Relaxed structures from a DFT study of a free-standing 0.61 nm thick (100) film of Al3Sc (Pm-3m); 3 atomic layers, both faces Al-terminated

They can include metastable forms, forms that only their symmetry keeps from distorting, and reference structures, such as a clean host or a free molecule. Many lattices were held, and may come from another functional.

A film (5 Al and 1 Sc atoms), relaxed in PBEsol:
6
Lattice="4.0866 0 0 0 4.0866 0 0 0 19.1" pbc="T T F"
Al 2.043 0 7.49
Al 0 2.043 7.49
Sc 0 0 9.55
Al 2.043 2.043 9.55
Al 2.043 0 11.61
Al 0 2.043 11.61

A film (5 Al and 1 Sc atoms), relaxed in r2SCAN:
6
Lattice="4.0866 0 0 0 4.0866 0 0 0 19.1" pbc="T T F"
Al 2.043 0 7.49
Al 0 2.043 7.49
Sc 0 0 9.55
Al 2.043 2.043 9.55
Al 2.043 0 11.61
Al 0 2.043 11.61
